Relaxed surfaces of ZnCd4Te5 (I-4)

Miller indices refer to the conventional cell with roughly a = 10.1 Å, c = 6.4 Å. A slab's termination, or an adsorbate's site, needn't be the most stable one. Unless it was free, the lattice is the bulk crystal's, which may come from another functional.

A (211) slab (12 Cd, 15 Te and 3 Zn atoms), relaxed in r2SCAN+rVV10 with the first 10 atoms held:
30
Lattice="7.8676 0 0 3.9192 11.3643 0 0 0 24.7948" pbc="T T F"
Cd 3.958 10.442 10.9
Te 6.573 9.398 11.079
Zn 6.551 6.812 11.616
Te 9.04 5.95 11.817
Cd 1.278 3.179 12.329
Te 3.934 2.268 12.543
Cd 7.834 10.877 13.122
Te 10.535 10.088 13.381
Cd 2.636 7.302 13.821
Te 5.294 6.364 13.895
Te 9.537 4.901 7.135
Te 4.048 1.463 7.827
Cd 7.164 5.207 8.225
Zn 1.862 2.633 8.42
Te 10.696 9.254 8.554
Cd 8.278 10.406 9.146
Cd 2.375 6.655 9.352
Te 5.083 5.544 9.809
Te 7.95 1.858 10.117
Cd 5.194 2.675 10.101
Te 7.852 2.486 14.708
Cd 5.27 3.628 14.732
Cd 7.047 7.853 15.502
Te 6.435 10.554 15.541
Zn 11.699 11.243 15.542
Cd 1.662 4.164 16.133
Te 9.431 6.91 16.408
Cd 4.53 0.642 16.985
Te 4.07 3.366 17.216
Te 10.669 10.731 17.767
